Relaxed structures: amorphous SiO2/HfO2 with an oxide layer of 75% Ac and 25% Ti

Each slab has the added oxide between SiO2 below and HfO2 above. Learned potentials melted, quenched and relaxed it. DFT then relaxed only its middle, for up to 12 steps.

A slab (Ac6Hf24O109Si24Ti2), relaxed in r2SCAN:
165
Lattice="10.5 0 0 0 10.5 0 0 0 30" pbc="T T F"
O 9.397 2.346 5.368
O 0.727 4.237 5.401
O 8.346 4.826 5.375
O 1.41 1.772 5.837
Si 9.644 3.925 5.769
O 10.32 10.194 5.859
O 3.377 3.662 6.045
O 6.551 6.678 5.981
Si 10.37 1.303 6.154
Si 1.814 3.294 6.248
O 2.364 9.515 6.362
Si 7.235 5.285 6.491
O 6.019 4.172 6.636
O 4.699 8.564 6.587
Si 0.819 9.331 6.813
O 4.219 6.012 6.906
Si 4.443 4.417 7.029
Si 5.361 7.169 6.973
O 0.429 7.787 7.142
O 9.6 4.135 7.356
Si 3.451 9.07 7.491
O 9.992 1.498 7.735
O 1.483 3.366 7.846
O 7.773 5.666 8.001
O 2.749 7.837 8.328
O 0.869 9.965 8.313
Si 0.24 4.218 8.475
Si 1.226 7.245 8.49
O 5.928 7.349 8.501
O 4.053 10.207 8.494
O 4.112 3.984 8.554
O 0.948 5.666 8.586
Si 10.428 0.563 8.989
Si 7.235 6.686 9.181
O 8.181 7.96 9.515
O 9.06 10.377 9.472
O 6.466 10.079 9.724
O 10.19 3.823 9.909
Si 4.857 9.998 9.893
O 0.825 7.744 9.996
Si 3.99 4.07 10.123
Si 7.924 9.464 10.101
O 0.559 1.38 10.209
O 4.53 8.588 10.612
O 2.488 3.813 10.665
O 4.443 5.503 10.678
O 6.931 6.02 10.653
O 5.013 2.989 10.788
O 4.227 0.586 10.898
Si 10.238 2.584 10.957
O 8.763 2.259 11.408
Si 0.992 7.872 11.586
Si 5.684 5.766 11.692
O 8.076 9.45 11.725
Si 4.552 1.84 11.831
O 0.244 9.253 12.036
O 2.523 7.88 12.134
Si 4.107 8.243 12.127
Si 2.144 3.546 12.246
O 0.614 3 12.28
O 0.221 6.646 12.357
O 5.076 7.003 12.598
O 3.246 2.365 12.664
O 5.943 4.628 12.813
Si 9.307 9.511 12.784
O 5.7 1.501 12.939
O 4.428 9.409 13.192
Ac 7.842 3.069 13.331
O 2.394 4.736 13.252
Si 9.7 6.634 13.61
O 9.334 0.301 13.727
O 8.521 5.579 13.655
O 9.174 8.191 13.79
Ti 5.307 0.136 14.302
Ac 4.198 4.651 14.709
O 3.822 0.729 15.056
O 10.435 6.365 15.092
O 6.701 1.012 15.412
O 5.908 9.14 15.406
O 7.944 3.81 15.788
Ac 10.333 10.269 15.879
O 2.503 6.071 16.091
O 1.377 8.364 16.109
O 5.348 6.256 16.184
Si 1.033 6.798 16.188
Ac 7.708 6.282 16.259
O 5.152 2.934 16.371
Ac 3.927 8.241 16.549
O 8.379 8.815 16.459
O 2.443 3.429 16.682
Ti 7.048 9.996 16.65
Hf 3.574 1.71 16.786
Hf 7.02 2.624 16.957
O 1.872 0.617 17.091
O 8.417 0.939 17.142
O 4.884 0.06 17.411
O 0.566 6.251 17.676
Hf 2.321 4.928 17.953
O 6.861 4.239 18.375
O 3.679 6.751 18.648
O 6.81 7.045 18.631
O 7.004 9.771 18.621
O 10.412 9.859 18.594
O 3.994 4.175 18.7
O 3.531 1.562 18.928
O 10.408 1.847 18.941
Hf 1.553 0.536 19.046
O 6.922 1.775 19.025
Hf 5.463 5.576 19.098
Hf 8.757 0.45 19.209
Hf 5.354 0.389 19.329
O 2.415 9.302 19.567
O 1.632 4.103 19.713
Ac 10.447 7.708 19.897
O 8.928 4.215 20.242
Hf 7.058 8.148 20.349
Hf 3.619 3.031 20.404
Hf 7.216 3.251 20.425
Hf 3.523 7.889 20.432
O 5.161 9.267 20.403
Hf 0.011 3.107 20.466
O 8.622 9.427 20.483
O 5.428 4.208 20.669
O 5.3 6.782 20.833
O 1.794 1.703 20.851
O 5.127 1.669 20.91
O 8.734 1.704 20.889
O 1.914 6.827 20.928
O 8.5 6.841 20.91
O 3.502 2.825 22.527
O 7.003 2.827 22.528
O 10.496 2.829 22.529
O 3.502 8.077 22.539
O 7.003 8.079 22.54
O 10.495 8.081 22.541
O 0.003 0.301 22.727
O 3.504 0.298 22.724
O 7.005 0.299 22.727
O 0.005 5.554 22.735
O 3.505 5.552 22.731
O 7.006 5.552 22.732
Hf 1.754 1.414 23.01
Hf 5.256 1.413 23.01
Hf 8.753 1.417 23.013
Hf 1.754 6.667 23.024
Hf 5.256 6.665 23.024
Hf 8.754 6.67 23.027
Hf 0.004 4.078 24.116
Hf 3.505 4.076 24.113
Hf 7.005 4.076 24.115
Hf 0.003 9.334 24.123
Hf 3.504 9.332 24.119
Hf 7.004 9.332 24.122
O 1.753 2.784 24.481
O 5.254 2.783 24.482
O 8.752 2.784 24.488
O 1.758 5.224 24.547
O 5.255 5.223 24.546
O 8.756 5.225 24.548
O 1.751 8.037 24.494
O 5.253 8.037 24.496
O 8.751 8.038 24.502
O 1.755 10.479 24.541
O 5.253 10.479 24.542
O 8.754 10.481 24.544

A slab (Ac6Hf24O109Si24Ti2), relaxed in r2SCAN:
165
Lattice="10.5 0 0 0 10.5 0 0 0 30" pbc="T T F"
O 6.332 1.3 5.33
O 9.19 0.723 5.35
O 3.861 0.31 5.493
O 1.359 10.039 5.576
O 3.289 8.157 5.756
O 3.444 5.372 5.909
Si 7.74 1.018 6.104
Si 2.856 9.693 6.139
Si 10.483 0.13 6.221
Si 4.929 1.329 6.183
O 4.402 2.863 6.263
Si 3.821 6.833 6.536
O 5.456 6.79 6.553
O 7.414 4.981 6.822
O 1.947 3.514 6.908
Si 3.469 4.04 6.859
O 8.003 7.577 6.919
O 7.447 10.14 6.886
O 0.426 1.409 7.091
O 7.867 2.301 7.09
O 9.841 3.925 7.057
O 9.927 9.384 7.095
Si 6.879 6.454 7.247
Si 0.567 2.962 7.483
Si 8.284 3.799 7.518
Si 8.409 9.022 7.524
O 5.157 0.792 7.717
O 3.045 9.826 7.769
O 3.082 6.84 8.014
O 3.98 4.497 8.364
O 5.314 8.679 8.537
Si 4.472 10.071 8.542
O 6.716 6.516 8.867
O 0.556 2.949 9.101
O 8.104 3.951 9.11
O 8.279 9.181 9.116
Si 3.454 5.784 9.158
Si 5.674 7.515 9.649
O 4.142 0.128 10.006
O 2.149 5.403 9.969
O 4.595 6.368 10.137
O 0.275 8.432 10.063
Si 9.21 8.811 10.428
Si 0.264 2.791 10.675
Si 7.949 3.727 10.713
O 9.195 2.743 11.039
O 3.005 8.331 11.009
O 5.806 8.348 11.05
O 0.893 1.381 11.189
O 6.619 2.955 11.249
Si 1.429 8.247 11.243
O 8.588 7.64 11.346
O 9.281 10.21 11.265
O 8.028 5.13 11.505
Si 1.77 5.327 11.519
Ti 4.64 9.752 11.49
O 0.783 4.039 11.604
O 1.051 6.763 11.907
Si 0.125 0.216 12.021
O 5.788 0.542 12.06
O 1.046 9.427 12.313
Si 8.229 6.459 12.442
Si 6.316 1.991 12.533
O 2.876 5.179 12.652
Ac 4.535 6.856 13.231
O 3.902 9.469 13.177
O 6.888 6.849 13.284
O 7.697 1.837 13.378
O 10.226 0.84 13.454
O 5.172 2.659 13.491
O 9.296 6.258 13.628
Si 8.804 0.993 14.218
Ac 0.881 5.512 14.595
Si 3.754 9.797 14.771
O 8.118 10.148 14.798
Si 4.578 2.329 14.994
O 2.164 9.89 15.15
O 4.548 0.666 15.169
O 3.094 2.883 15.255
O 3.204 6.181 15.385
O 4.515 8.492 15.358
O 9.245 1.865 15.523
O 0.116 7.439 15.748
Ac 8.031 7.753 15.677
O 5.717 2.796 16.066
Ac 1.18 1.859 16.277
O 5.872 6.492 16.319
O 0.232 4.171 16.481
Ti 4.121 7.015 16.641
Hf 1.102 8.88 16.598
Ac 7.361 1.091 16.817
O 2.803 8.153 17.349
O 6.581 9.461 17.333
O 9.847 9.742 17.29
O 8.512 5.882 17.516
O 1.928 0.06 17.744
Ac 6.269 4.628 17.744
Hf 9.886 4.693 18.19
O 4.068 5.701 18.338
O 8.389 3.241 18.576
O 1.268 2.848 18.719
O 4.454 3.054 18.803
O 1.228 5.499 18.765
O 0.922 8.146 18.844
O 4.671 8.145 18.924
Hf 2.82 9.354 19.089
Hf 2.801 4.258 19.17
O 8.13 8.55 19.249
Hf 6.202 9.437 19.224
Hf 9.976 9.497 19.297
O 6.742 0.93 19.506
O 4.349 0.074 19.68
O 9.531 0.878 19.788
O 6.418 5.853 20.015
O 9.653 5.768 20.134
O 1.329 10.361 20.216
Hf 4.776 1.9 20.341
Hf 8.155 2.261 20.325
Hf 0.942 1.772 20.4
Hf 1.051 6.766 20.379
Hf 4.593 6.765 20.367
Hf 8.072 6.943 20.464
O 2.911 5.527 20.716
O 2.851 2.745 20.832
O 2.812 8.086 20.812
O 6.359 3.038 20.944
O 9.92 3.062 20.971
O 6.263 8.223 20.97
O 9.938 8.176 20.97
O 1.107 1.751 22.555
O 4.604 1.751 22.556
O 8.106 1.751 22.556
O 1.108 7.002 22.559
O 4.605 7.001 22.56
O 8.103 7.003 22.56
O 1.105 4.272 22.747
O 4.608 9.525 22.749
O 4.605 4.273 22.752
O 8.106 4.273 22.75
O 1.105 9.522 22.75
O 8.104 9.523 22.753
Hf 2.854 3.155 23.04
Hf 6.355 3.156 23.04
Hf 9.855 3.155 23.04
Hf 2.856 8.405 23.043
Hf 6.354 8.404 23.046
Hf 9.855 8.405 23.044
Hf 1.106 0.49 24.136
Hf 4.607 0.49 24.138
Hf 8.106 0.488 24.139
Hf 1.106 5.738 24.138
Hf 4.605 5.739 24.141
Hf 8.105 5.739 24.139
O 2.854 1.779 24.513
O 6.356 1.773 24.508
O 9.855 1.775 24.509
O 2.855 7.029 24.515
O 6.352 7.024 24.515
O 9.855 7.026 24.513
O 2.853 4.588 24.567
O 6.356 4.584 24.569
O 9.856 4.585 24.567
O 2.857 9.839 24.566
O 6.354 9.833 24.574
O 9.856 9.835 24.571

A slab (Ac6Hf24O109Si24Ti2), relaxed in r2SCAN:
165
Lattice="10.5 0 0 0 10.5 0 0 0 29" pbc="T T F"
O 3.067 4.83 5.016
O 5.625 4.54 5.136
O 4.667 7.1 5.085
O 2.52 8.545 5.212
O 5.421 1.825 5.397
O 1.335 2.779 5.426
Si 4.436 5.567 5.53
O 0.04 7.7 5.546
O 4.965 9.688 5.529
O 0.708 10.421 5.469
O 9.241 5.176 5.657
Si 4.02 8.399 5.821
O 3.071 0.876 5.918
O 7.597 3.036 5.895
Si 1.106 8.886 5.929
Si 1.522 1.25 6.032
Si 5.995 3.208 6.001
Si 2.011 4.146 6.058
Si 4.64 0.647 6.163
Si 10.241 6.297 6.324
O 1.077 5.396 6.512
Si 8.636 4.002 6.626
O 4.352 5.691 7.151
O 9.753 3.099 7.367
O 2.792 3.655 7.412
O 5.402 3.393 7.526
O 3.855 8.33 7.451
O 1.115 1.322 7.577
O 1.316 8.785 7.556
O 5.012 0.699 7.747
O 9.558 6.74 7.744
O 7.817 4.798 7.782
Si 4.153 4.334 8.01
Si 10.461 2.067 8.385
Si 2.661 8.774 8.473
Si 8.626 5.834 8.712
O 2.99 10.235 9.124
Si 4.406 0.518 9.21
O 9.515 1.075 9.276
O 0.806 2.842 9.507
O 4.309 4.448 9.605
O 9.492 4.856 9.667
O 2.582 7.725 9.663
O 7.755 6.692 9.781
O 1.741 5.256 9.895
O 5.456 10.098 9.987
O 4.291 1.864 10.1
Si 1.297 3.884 10.597
Si 2.124 6.609 10.733
Si 8.99 1.256 10.82
Si 4.169 3.36 10.794
O 8.411 2.767 10.931
O 7.778 0.238 11.067
Si 9.156 4.187 11.089
O 2.597 3.245 11.33
O 0.685 7.065 11.328
Si 6.365 10.026 11.287
Ti 7.655 6.91 11.649
O 6.543 8.442 11.558
O 0.138 4.01 11.739
O 3.181 6.293 11.866
O 10.083 1.053 12.016
O 8.248 5.115 12.027
O 4.941 3.475 12.166
O 9.018 7.764 12.44
O 5.609 10.38 12.681
Si 0.1 7.448 12.771
Ac 3.475 1.395 13.124
O 6.517 6.667 13.231
O 0.888 8.794 13.225
Ti 5.92 8.472 13.517
Si 10.286 1.523 13.595
O 1.193 2.228 13.858
Ac 4.041 5.58 13.926
O 0.192 6.313 13.915
O 4.305 8.158 14.035
O 9.009 2.358 14.154
O 10.299 0.165 14.598
Ac 8.325 4.778 14.588
Si 1.055 9.562 14.652
O 2.458 10.37 14.718
O 3.54 3.079 14.825
O 6.712 9.158 15.034
O 5.839 4.126 15.307
O 5.367 1.4 15.477
Ac 7.766 0.911 15.844
Si 4.859 2.901 15.762
O 2.306 5.539 15.775
O 8.913 6.767 15.825
O 1.089 8.47 15.839
Hf 0.586 6.461 15.983
O 5.775 6.774 16.136
Ac 1.625 2.966 16.439
O 10.255 4.511 16.439
Ac 4.127 9.329 16.358
Hf 7.494 7.924 16.589
O 8.844 9.522 16.905
O 7.695 4.22 16.98
O 4.412 3.456 17.259
Hf 5.979 5.195 17.364
O 3.449 0.822 17.571
O 6.32 9.041 17.867
O 0.216 1.412 18.005
O 0.099 6.493 18.031
O 7.338 1.494 18.084
Hf 9.051 5.11 18.213
O 7.447 6.516 18.157
Hf 9.846 10.085 18.531
O 4.198 5.72 18.595
O 3.66 8.889 18.753
O 0.85 8.961 18.886
O 1.998 3.357 19.096
Hf 3.981 3.753 19.3
O 6.176 4.186 19.253
Hf 3.78 0.372 19.392
O 9.139 3.356 19.355
O 8.855 8.584 19.6
O 4.932 2.114 19.744
Hf 7.193 2.468 19.666
Hf 0.369 2.249 19.816
Hf 3.734 7.245 19.766
Hf 0.134 7.361 19.838
Hf 6.825 8.651 19.753
O 9.244 0.788 20.144
O 1.976 0.784 20.191
O 9.246 5.872 20.15
O 1.982 6.387 20.22
O 5.696 10.318 20.18
O 5.607 7.227 20.351
O 0.32 4.138 21.756
O 3.817 4.136 21.757
O 7.317 4.137 21.755
O 0.319 9.388 21.754
O 3.818 9.386 21.755
O 7.319 9.387 21.753
O 0.32 1.415 21.949
O 3.82 1.414 21.95
O 7.319 1.414 21.948
O 0.32 6.664 21.949
O 7.32 6.663 21.948
O 3.819 6.663 21.952
Hf 2.069 0.301 22.239
Hf 5.569 0.301 22.238
Hf 9.07 0.302 22.237
Hf 2.068 5.55 22.241
Hf 5.569 5.55 22.24
Hf 9.07 5.551 22.24
Hf 0.32 2.886 23.338
Hf 3.82 2.886 23.34
Hf 7.319 2.886 23.339
Hf 0.32 8.138 23.339
Hf 3.82 8.136 23.339
Hf 7.32 8.137 23.336
O 2.067 4.181 23.715
O 5.569 4.182 23.715
O 9.069 4.18 23.712
O 2.067 9.431 23.713
O 5.57 9.432 23.712
O 9.068 9.431 23.71
O 2.07 1.739 23.763
O 5.569 1.741 23.763
O 9.069 1.739 23.762
O 2.069 6.99 23.765
O 5.571 6.992 23.762
O 9.069 6.99 23.764

A slab (Ac6Hf24O109Si24Ti2), relaxed in r2SCAN:
165
Lattice="10.5 0 0 0 10.5 0 0 0 30" pbc="T T F"
O 4.816 9.271 5.438
O 5.303 1.534 5.564
O 7.318 10.379 5.649
O 2.946 6.941 5.661
O 1.127 8.597 5.752
O 5.71 4.229 5.865
Si 5.718 0.02 6.011
O 1.994 0.681 6.081
O 5.503 6.865 6.146
O 0.053 6.23 6.228
Si 4.252 7.87 6.154
Si 1.434 7.113 6.347
Si 5.011 2.874 6.446
O 3.381 3.003 6.412
O 7.854 5.862 6.364
O 9.991 10.393 6.355
O 0.699 2.908 6.521
O 8.59 2.023 6.639
Si 1.025 9.971 6.58
Si 8.499 0.38 6.661
Si 6.28 5.552 6.652
Si 2.096 2.129 6.837
Si 9.253 5.872 7.196
Si 9.8 2.844 7.369
O 5.594 0.103 7.635
O 3.852 8.416 7.62
O 9.397 4.352 7.735
O 5.571 2.79 7.991
O 1.685 7.072 7.966
O 1.512 9.627 8.11
O 8.112 10.235 8.104
O 6.005 5.307 8.253
O 2.183 1.842 8.442
O 9.069 6.907 8.46
Si 2.499 8.381 8.502
O 10.091 1.973 8.705
Si 6.66 10.375 8.816
Si 5.738 3.947 9.13
O 6.821 8.741 9.357
Si 8.125 7.709 9.589
O 6.237 0.846 9.997
O 7.048 3.629 9.995
O 2.927 8.691 10.013
O 4.476 4.052 10.111
Ac 2.885 0.657 10.344
Si 10.303 2.033 10.303
O 9.244 8.566 10.403
O 7.524 6.516 10.529
O 10.377 0.44 10.675
O 1.098 2.842 10.854
O 9.068 2.576 11.193
Si 7.603 3.16 11.422
Si 9.366 9.843 11.364
Si 4.121 4.76 11.548
Si 6.419 0.56 11.627
O 2.832 5.696 11.558
O 7.88 10.368 11.765
O 5.46 5.66 11.971
Si 7.093 5.929 11.958
O 5.138 10.262 12.07
O 6.64 2.095 12.173
Ti 1.623 4.042 12.292
O 7.769 4.483 12.348
O 2.164 10.14 12.424
O 3.556 3.54 12.494
Ac 3.9 8.113 12.746
O 9.995 9.544 12.802
O 0.517 5.425 13.047
O 7.625 6.933 13.085
O 1.375 7.901 13.318
Si 1.055 9.521 13.4
O 1.151 3.024 13.616
Si 1.179 6.501 14.13
O 2.635 6.001 14.575
O 5.605 7.122 14.603
Si 7.191 7.041 14.678
O 0.799 10.124 14.829
Ac 9.664 4.095 14.886
O 3.416 8.945 14.91
Ac 3.28 2.995 15.22
O 0.084 6.61 15.337
O 5.539 1.81 15.409
O 7.946 8.302 15.365
Ac 9.087 10.46 15.359
O 7.912 5.862 15.58
O 8.286 2.321 15.735
O 2.774 0.937 15.95
Si 3.106 9.918 16.186
O 0.855 3.842 16.521
Ac 4.068 6.941 16.5
Ti 6.71 1.879 16.63
O 4.407 4.513 16.624
Hf 9.18 7.16 16.79
O 4.512 9.731 17.098
O 9.732 9.022 17.211
O 2.047 9.093 17.176
O 7.37 0.243 17.323
O 6.019 2.68 18.206
O 10.149 5.949 18.172
Hf 1.197 4.473 18.316
O 6.016 5.787 18.317
O 2.677 5.841 18.374
O 9.859 0.701 18.54
O 2.884 3.284 18.501
Hf 4.72 4.283 18.568
O 8.087 7.539 18.559
O 2.711 0.59 18.723
Hf 8.228 9.666 18.814
Hf 0.99 9.86 18.767
O 4.409 7.677 19.014
Hf 4.243 9.658 19.051
O 6.34 9.098 19.496
O 0.743 3.159 19.8
Hf 6.294 7.011 19.806
O 10.008 8.754 19.792
O 2.375 8.781 19.866
Hf 9.681 6.816 20.029
Hf 9.717 1.902 20.149
Hf 2.757 2.005 20.072
O 8.063 3.017 20.09
Hf 2.86 6.869 20.114
Hf 6.368 2.018 20.176
O 4.649 3.081 20.325
O 7.995 0.47 20.483
O 4.608 0.561 20.52
O 1.004 5.944 20.511
O 1.01 0.664 20.601
O 4.564 5.791 20.582
O 7.973 6.009 20.625
O 2.781 1.779 22.224
O 6.277 1.775 22.226
O 9.781 1.774 22.23
O 2.783 7.029 22.232
O 6.279 7.025 22.235
O 9.778 7.024 22.235
O 2.776 4.502 22.427
O 6.277 4.501 22.426
O 9.782 4.498 22.426
O 6.28 9.748 22.425
O 9.778 9.749 22.421
O 2.777 9.753 22.43
Hf 1.027 0.365 22.711
Hf 4.53 0.363 22.712
Hf 8.028 0.364 22.712
Hf 1.029 5.613 22.719
Hf 4.527 5.615 22.72
Hf 8.031 5.614 22.717
Hf 2.778 3.026 23.812
Hf 6.277 3.027 23.81
Hf 9.779 3.028 23.813
Hf 2.778 8.279 23.816
Hf 6.28 8.276 23.817
Hf 9.779 8.281 23.814
O 1.036 1.732 24.185
O 4.53 1.732 24.184
O 8.022 1.736 24.182
O 1.027 4.173 24.245
O 4.524 4.173 24.24
O 8.03 4.175 24.237
O 1.035 6.985 24.188
O 4.529 6.982 24.194
O 8.03 6.984 24.19
O 1.024 9.426 24.239
O 4.53 9.422 24.238
O 8.029 9.426 24.238

A slab (Ac6Hf24O109Si24Ti2), relaxed in r2SCAN:
165
Lattice="10.5 0 0 0 10.5 0 0 0 29" pbc="T T F"
O 3.835 1.949 5.03
O 5.42 7.312 5.028
O 4.566 9.791 5.112
O 7.179 9.641 5.19
O 4.214 4.76 5.277
O 2.009 0.063 5.463
O 0.617 8.298 5.52
O 9.753 10.49 5.521
O 2.869 7.014 5.567
Si 5.799 8.831 5.595
Si 3.579 0.453 5.673
O 0.619 5.64 5.656
Si 4.319 6.324 5.772
O 7.817 1.751 5.879
Si 3.627 3.347 5.875
Si 8.202 0.136 6.002
Si 0.658 9.84 6.018
O 2.006 3.444 6.053
Si 1.352 7.005 6.116
O 9.778 3.491 6.164
Si 0.667 4.243 6.486
Si 8.435 2.931 6.864
O 5.976 8.555 7.188
O 3.978 0.544 7.251
O 4.425 3.103 7.271
O 7.401 4.099 7.387
O 4.625 6.351 7.375
O 0.725 9.852 7.627
O 8.092 10.269 7.596
O 1.272 7.04 7.749
Si 4.677 1.736 8.11
O 0.771 4.534 8.084
O 8.822 2.155 8.23
Si 5.634 7.336 8.201
O 6.238 1.427 8.434
Si 7.788 0.97 8.645
O 6.863 6.361 8.65
Si 7.231 4.801 8.844
Si 1.275 5.865 8.852
O 2.678 8.934 9.116
Si 1.311 9.811 9.142
O 1.61 0.863 9.54
O 3.876 2.08 9.496
O 2.749 5.578 9.499
O 5.02 7.907 9.553
O 8.596 4.735 9.735
O 6.194 3.958 9.819
O 0.336 6.41 10.019
O 8.067 0.59 10.164
Si 2.437 2.019 10.234
Si 3.773 8.65 10.273
O 0.407 9.255 10.342
O 1.395 3.296 10.488
Si 3.272 5.853 10.991
O 4.153 9.969 11.022
Si 8.643 4.359 11.31
O 4.792 5.463 11.298
O 3.189 7.448 11.311
Si 5.866 4.285 11.389
Si 10.197 6.75 11.44
Si 8.543 1.148 11.607
O 8.6 2.788 11.592
O 9.069 7.856 11.703
O 2.842 2.136 11.868
O 10.035 0.709 12.016
O 9.782 5.243 12.019
Si 1.785 3.476 12.099
O 7.258 4.913 12.052
O 2.458 5.002 12.147
Ti 0.083 9.352 12.208
O 5.58 3.189 12.536
O 7.445 0.558 12.649
O 0.718 7.322 12.57
Ac 4.657 0.636 12.95
O 1.623 9.691 13.099
O 0.919 3.173 13.367
O 4.649 8.709 13.753
O 9.624 9.628 13.947
Ac 2.636 7.36 13.996
Ti 6.852 3.74 14.126
Ac 9.096 7.054 14.362
Ac 0.811 1.08 14.541
Hf 7.873 0.073 14.608
O 7.542 2.254 14.567
O 3.101 1.185 14.811
O 8.106 4.838 14.817
O 7.364 8.667 14.847
O 0.792 5.956 15.248
O 5.855 0.214 15.344
Hf 5.475 8.682 15.466
O 5.638 3.958 15.59
O 3.428 5.246 15.806
O 5.734 6.624 15.751
O 8.957 0.713 16.216
O 3.558 8.32 16.201
Si 4.979 5.319 16.289
Ac 4.241 1.754 16.75
Hf 1.625 5.062 16.701
O 9.235 7.413 16.695
Ac 8.295 4.444 17.233
O 1.717 3.005 17.265
O 6.779 2.404 17.803
O 1.44 9.592 17.844
O 5.124 5.159 17.913
O 6.951 9.566 17.858
Hf 8.232 0.951 18.013
O 2.161 6.522 17.987
Hf 3.044 8.467 18.07
O 0.044 4.972 18.16
O 7.455 6.352 18.29
Hf 8.456 8.106 18.27
O 4.248 10.165 18.346
O 9.552 2.389 18.579
O 9.242 10.029 18.972
O 4.1 2.56 19.066
Hf 0.96 2.785 19.126
O 4.628 7.785 19.255
Hf 5.919 6.24 19.496
Hf 0.87 6.25 19.545
O 9.962 7.67 19.523
Hf 5.743 9.57 19.509
Hf 5.87 2.709 19.614
Hf 0.564 9.645 19.589
O 6.799 0.88 19.98
O 1.439 0.993 19.952
O 1.689 4.422 20.096
O 6.811 4.445 20.063
O 7.026 8 20.087
O 1.919 8.059 20.055
O 0.516 2.693 21.713
O 5.761 2.709 21.712
O 0.519 6.196 21.715
O 5.764 6.199 21.712
O 0.512 9.702 21.708
O 5.763 9.697 21.705
O 3.04 2.703 21.912
O 8.289 2.703 21.907
O 3.043 6.2 21.908
O 8.295 6.197 21.902
O 3.04 9.702 21.9
O 8.287 9.698 21.911
Hf 1.924 0.951 22.194
Hf 7.177 0.951 22.194
Hf 1.927 4.451 22.2
Hf 7.173 4.451 22.197
Hf 7.176 7.946 22.193
Hf 1.927 7.951 22.192
Hf 4.511 2.703 23.298
Hf 9.761 2.698 23.296
Hf 4.512 6.201 23.298
Hf 9.76 6.197 23.295
Hf 4.511 9.7 23.288
Hf 9.763 9.698 23.293
O 0.554 0.946 23.668
O 3.363 0.949 23.719
O 5.803 0.952 23.66
O 8.614 0.952 23.721
O 0.554 4.447 23.669
O 3.363 4.454 23.729
O 5.805 4.454 23.672
O 8.613 4.451 23.724
O 8.614 7.944 23.721
O 0.554 7.953 23.662
O 3.364 7.955 23.719
O 5.804 7.951 23.665
